Relaxed structures: Cmcm Ta3N5(001) on Fm-3m BaF2(110)

4 cells of Ta3N5(001) on 3 of BaF2(110), with [100] along [1-1-2]; the film is strained by +4.1% and −2.7% in the plane and −0.3% along its normal. The learned potential PET-MAD placed the film on the substrate, for up to three pairs of terminations. DFT then relaxed up to 6 Å on each side of the interface, with the rest of the substrate held and the rest of the film rigid, and the same atoms of each slab alone.

The interface (27 Ba, 54 F, 100 N and 60 Ta atoms), relaxed in r2SCAN+rVV10:
241
Lattice="4.3524 6.1552 0 -8.7048 6.1552 0 0 0 57.6" pbc="T T F"
F -6.527 4.73 6.773
F -2.175 4.73 6.773
F 2.177 4.73 6.773
F -6.528 7.579 6.784
F -2.176 7.579 6.784
F 2.176 7.579 6.784
Ba -0.001 0 6.861
Ba -4.354 6.155 6.861
Ba -0.001 6.155 6.861
Ba -2.179 3.079 8.839
Ba 2.174 3.079 8.839
Ba -2.179 9.234 8.839
F 0 1.529 8.918
F -4.354 4.629 8.917
F -0.001 4.629 8.917
F -4.352 7.684 8.918
F 0 7.684 8.918
F -4.354 10.784 8.917
Ba -0.002 0 11.113
F -2.177 1.545 11.08
F -2.175 4.61 11.08
F 2.177 4.61 11.08
Ba -4.354 6.156 11.113
Ba -0.002 6.156 11.113
F -6.53 7.7 11.08
F -2.177 7.7 11.08
F -2.176 10.765 11.08
F 0 1.539 13.279
Ba -2.176 3.078 13.279
Ba 2.176 3.078 13.279
F -4.352 4.616 13.279
F 0 4.616 13.279
F -4.352 7.694 13.279
F 0 7.694 13.279
Ba -2.176 9.233 13.279
F -4.352 10.772 13.279
Ba 0 0 15.455
F -2.176 1.539 15.455
F -6.529 4.616 15.455
F -2.176 4.616 15.455
F 2.176 4.616 15.455
Ba -4.352 6.155 15.455
Ba 0 6.155 15.455
F -6.529 7.694 15.455
F -2.176 7.694 15.455
F 0 1.539 17.631
Ba -2.176 3.078 17.631
Ba 2.176 3.078 17.631
F -4.352 4.616 17.631
F 0 4.616 17.631
F -4.352 7.694 17.631
F 0 7.694 17.631
Ba -2.176 9.233 17.631
F -4.352 10.772 17.631
Ba -4.344 6.148 19.697
F -2.149 4.582 19.825
F 2.199 4.631 19.812
Ba -8.698 6.154 19.848
F -6.566 7.721 19.835
F -2.127 7.706 19.836
F 2.171 7.684 19.84
F -2.211 10.765 19.832
Ba -0.005 6.145 19.873
F -4.351 7.905 21.633
F -4.36 4.406 21.667
F 0.053 1.45 22.044
Ba 2.108 3.192 22.046
F 0.014 4.646 21.964
Ba -2.167 9.226 21.999
Ba -2.082 2.955 22.063
F -4.295 10.797 22.198
F -0.075 7.64 22.317
Ba -4.341 6.188 23.521
F -2.293 4.851 23.622
F -6.316 7.68 23.89
Ba -8.216 6.182 24.35
F -2.795 7.939 24.418
F 0.006 3.241 24.493
F -6.019 4.595 24.463
F 2.172 6.41 24.51
Ba -0.467 6.195 24.58
N -3.872 5.959 26.23
N 1.673 4.417 26.409
N -0.492 1.298 26.465
Ta 0.07 3.234 26.527
Ta -3.21 7.845 26.546
N -1.524 8.938 26.468
Ta -5.42 4.728 26.567
Ta 2.228 6.3 26.646
N -1.371 4.375 26.892
N -6.925 5.764 26.943
N -4.648 8.944 26.93
N 0.683 7.263 26.975
Ta -5.93 9.766 28.149
N 1.024 2.556 28.232
N -4.413 4.106 28.222
Ta -2.644 5.124 28.174
Ta -8.12 6.71 28.188
N -2.311 7.137 28.219
Ta -0.549 8.246 28.171
N 3.193 5.615 28.288
N -1.512 4.302 29.62
N -6.92 5.866 29.641
N 0.687 7.405 29.646
N -4.78 8.912 29.637
N -1.575 8.98 30.019
N -0.47 1.292 30.051
N 1.69 4.37 30.06
N -3.742 5.901 30.064
Ta 0.063 3.224 30.247
Ta -3.231 7.836 30.247
Ta -5.389 4.769 30.253
Ta 2.221 6.305 30.251
Ta -2.243 4.838 31.439
Ta -7.683 6.377 31.439
Ta -0.067 7.916 31.439
Ta -5.507 9.455 31.439
N -3.896 3.701 31.587
N -1.72 6.779 31.587
N -7.161 8.318 31.587
N -4.984 11.395 31.587
N -0.69 3.761 32.051
N -6.131 5.3 32.051
N 1.486 6.838 32.051
N -3.954 8.377 32.051
N 0.108 0.87 33.398
Ta 0.584 2.835 33.397
N 2.284 3.948 33.398
Ta -4.857 4.374 33.397
N -3.157 5.487 33.398
Ta 2.76 5.913 33.397
Ta -2.68 7.452 33.397
N -0.98 8.565 33.398
N -0.688 3.763 34.742
N -6.128 5.302 34.742
N 1.488 6.841 34.742
N -3.952 8.38 34.742
N -3.895 3.702 35.206
N -1.719 6.78 35.206
N -7.16 8.318 35.206
N -4.983 11.396 35.206
Ta -2.24 4.84 35.352
Ta -7.681 6.379 35.352
Ta -0.064 7.918 35.352
Ta -5.504 9.457 35.352
Ta 0.033 3.231 36.565
Ta -5.408 4.769 36.565
Ta 2.209 6.308 36.565
Ta -3.232 7.847 36.565
N -0.491 1.297 36.713
N 1.685 4.375 36.713
N -3.755 5.913 36.713
N -1.579 8.991 36.713
N -1.513 4.316 37.172
N -6.954 5.855 37.172
N 0.663 7.394 37.172
N -4.777 8.932 37.172
N 0.956 2.587 38.519
N -4.485 4.126 38.519
Ta -2.787 5.243 38.518
N 3.132 5.665 38.519
Ta -8.227 6.782 38.518
N -2.308 7.204 38.519
Ta -0.61 8.32 38.518
Ta -6.051 9.859 38.518
N -1.518 4.307 39.865
N -6.959 5.846 39.865
N 0.658 7.385 39.865
N -4.782 8.924 39.865
N -0.49 1.298 40.326
N 1.686 4.376 40.326
N -3.754 5.915 40.326
N -1.578 8.992 40.326
Ta 0.035 3.234 40.473
Ta -5.405 4.772 40.473
Ta 2.212 6.311 40.473
Ta -3.229 7.85 40.473
Ta -2.243 4.838 41.682
Ta -7.683 6.377 41.682
Ta -0.067 7.916 41.682
Ta -5.507 9.455 41.682
N -3.896 3.701 41.831
N -1.72 6.779 41.831
N -7.161 8.318 41.831
N -4.984 11.395 41.831
N -0.69 3.761 42.294
N -6.131 5.3 42.294
N 1.486 6.838 42.294
N -3.954 8.377 42.294
N 0.108 0.87 43.642
Ta 0.584 2.835 43.641
N 2.284 3.948 43.642
Ta -4.857 4.374 43.641
N -3.157 5.487 43.642
Ta 2.76 5.913 43.641
Ta -2.68 7.452 43.641
N -0.98 8.565 43.642
N -0.688 3.763 44.986
N -6.128 5.302 44.986
N 1.488 6.841 44.986
N -3.952 8.38 44.986
N -3.895 3.702 45.45
N -1.719 6.78 45.45
N -7.16 8.318 45.45
N -4.983 11.396 45.45
Ta -2.24 4.84 45.595
Ta -7.681 6.379 45.595
Ta -0.064 7.918 45.595
Ta -5.504 9.457 45.595
Ta 0.056 3.221 46.78
Ta -5.385 4.76 46.78
Ta 2.232 6.299 46.78
Ta -3.209 7.838 46.78
N -0.478 1.288 47.008
N 1.699 4.366 47.008
N -3.742 5.905 47.008
N -1.566 8.982 47.008
N -1.486 4.309 47.381
N -6.926 5.848 47.381
N 0.691 7.387 47.381
N -4.75 8.926 47.381
N 1.079 2.497 48.811
N -4.361 4.035 48.811
N 3.255 5.574 48.811
N -2.185 7.113 48.811
Ta -2.608 5.101 48.931
Ta -8.048 6.64 48.931
Ta -0.431 8.178 48.931
Ta -5.872 9.717 48.931
N -1.304 4.178 49.999
N -6.744 5.716 49.999
N 0.872 7.255 49.999
N -4.568 8.794 49.999
Ta 0.165 3.141 50.436
Ta -5.276 4.68 50.436
Ta 2.341 6.218 50.436
Ta -3.099 7.757 50.436
N -0.405 1.236 50.762
N 1.771 4.313 50.762
N -3.669 5.852 50.762
N -1.493 8.93 50.762

The strained slab of Cmcm Ta3N5(001) alone (100 N and 60 Ta atoms), relaxed in r2SCAN+rVV10:
160
Lattice="4.3524 6.1552 0 -8.7048 6.1552 0 0 0 38.4" pbc="T T F"
N -0.431 1.242 6.941
N 1.746 4.32 6.941
N -3.695 5.859 6.941
N -1.519 8.936 6.941
Ta 0.181 3.119 7.266
Ta -5.26 4.657 7.266
Ta 2.357 6.196 7.266
Ta -3.084 7.735 7.266
N -1.309 4.173 7.673
N -6.749 5.711 7.674
N 0.867 7.25 7.673
N -4.573 8.789 7.673
Ta -2.563 5.058 8.8
Ta -8.004 6.597 8.8
Ta -0.387 8.136 8.8
Ta -5.827 9.675 8.8
N 1.097 2.47 8.878
N -4.344 4.009 8.878
N 3.273 5.548 8.878
N -2.168 7.087 8.878
N -1.474 4.283 10.336
N -6.915 5.822 10.336
N 0.702 7.36 10.336
N -4.738 8.899 10.336
N -0.459 1.263 10.71
N 1.717 4.341 10.71
N -3.724 5.88 10.71
N -1.547 8.957 10.71
Ta 0.081 3.191 10.939
Ta -5.36 4.73 10.939
Ta 2.257 6.269 10.939
Ta -3.183 7.808 10.939
Ta -2.225 4.815 12.12
Ta -7.665 6.354 12.12
Ta -0.049 7.893 12.12
Ta -5.489 9.431 12.12
N -3.878 3.678 12.269
N -1.702 6.756 12.269
N -7.143 8.294 12.269
N -4.966 11.372 12.269
N -0.672 3.737 12.732
N -6.113 5.276 12.732
N 1.504 6.815 12.732
N -3.936 8.354 12.732
N 0.126 0.847 14.079
Ta 0.602 2.812 14.078
N 2.302 3.925 14.079
Ta -4.838 4.351 14.078
N -3.139 5.464 14.079
Ta 2.778 5.889 14.078
Ta -2.662 7.428 14.078
N -0.962 8.541 14.079
N -0.67 3.74 15.423
N -6.11 5.279 15.423
N 1.506 6.817 15.423
N -3.934 8.356 15.423
N -3.877 3.679 15.888
N -1.701 6.756 15.888
N -7.142 8.295 15.888
N -4.965 11.373 15.888
Ta -2.222 4.817 16.033
Ta -7.662 6.356 16.033
Ta -0.046 7.895 16.033
Ta -5.486 9.434 16.033
Ta 0.051 3.207 17.246
Ta -5.39 4.746 17.246
Ta 2.227 6.285 17.246
Ta -3.214 7.824 17.246
N -0.473 1.273 17.394
N 1.703 4.351 17.394
N -3.737 5.89 17.394
N -1.561 8.967 17.394
N -1.495 4.293 17.853
N -6.936 5.831 17.853
N 0.681 7.37 17.853
N -4.759 8.909 17.853
N 0.974 2.564 19.2
N -4.466 4.103 19.2
Ta -2.768 5.219 19.199
N 3.15 5.641 19.2
Ta -8.209 6.758 19.199
N -2.29 7.18 19.2
Ta -0.592 8.297 19.199
Ta -6.033 9.836 19.199
N -1.5 4.284 20.546
N -6.941 5.822 20.546
N 0.676 7.361 20.546
N -4.764 8.9 20.546
N -0.472 1.275 21.007
N 1.704 4.353 21.007
N -3.736 5.891 21.007
N -1.56 8.969 21.007
Ta 0.054 3.21 21.154
Ta -5.387 4.749 21.154
Ta 2.23 6.288 21.154
Ta -3.211 7.827 21.154
Ta -2.225 4.815 22.364
Ta -7.665 6.354 22.364
Ta -0.049 7.893 22.364
Ta -5.489 9.431 22.364
N -3.878 3.678 22.512
N -1.702 6.756 22.512
N -7.143 8.294 22.512
N -4.966 11.372 22.512
N -0.672 3.737 22.975
N -6.113 5.276 22.975
N 1.504 6.815 22.975
N -3.936 8.354 22.975
N 0.126 0.847 24.323
Ta 0.602 2.812 24.322
N 2.302 3.925 24.323
Ta -4.838 4.351 24.322
N -3.139 5.464 24.323
Ta 2.778 5.889 24.322
Ta -2.662 7.428 24.322
N -0.962 8.541 24.323
N -0.67 3.74 25.667
N -6.11 5.279 25.667
N 1.506 6.817 25.667
N -3.934 8.356 25.667
N -3.877 3.679 26.131
N -1.701 6.756 26.131
N -7.142 8.295 26.131
N -4.965 11.373 26.131
Ta -2.222 4.817 26.277
Ta -7.662 6.356 26.277
Ta -0.046 7.895 26.277
Ta -5.486 9.434 26.277
Ta 0.074 3.198 27.462
Ta -5.367 4.737 27.462
Ta 2.25 6.276 27.462
Ta -3.191 7.814 27.462
N -0.459 1.265 27.69
N 1.717 4.343 27.69
N -3.724 5.881 27.69
N -1.548 8.959 27.69
N -1.468 4.286 28.062
N -6.908 5.825 28.062
N 0.709 7.364 28.062
N -4.732 8.902 28.062
N 1.097 2.473 29.493
N -4.343 4.012 29.493
N 3.273 5.551 29.493
N -2.167 7.09 29.493
Ta -2.59 5.077 29.613
Ta -8.03 6.616 29.613
Ta -0.413 8.155 29.613
Ta -5.854 9.694 29.613
N -1.286 4.154 30.68
N -6.726 5.693 30.68
N 0.89 7.232 30.68
N -4.55 8.771 30.68
Ta 0.183 3.118 31.117
Ta -5.257 4.656 31.117
Ta 2.359 6.195 31.117
Ta -3.081 7.734 31.117
N -0.387 1.212 31.443
N 1.789 4.29 31.443
N -3.651 5.829 31.443
N -1.475 8.906 31.443
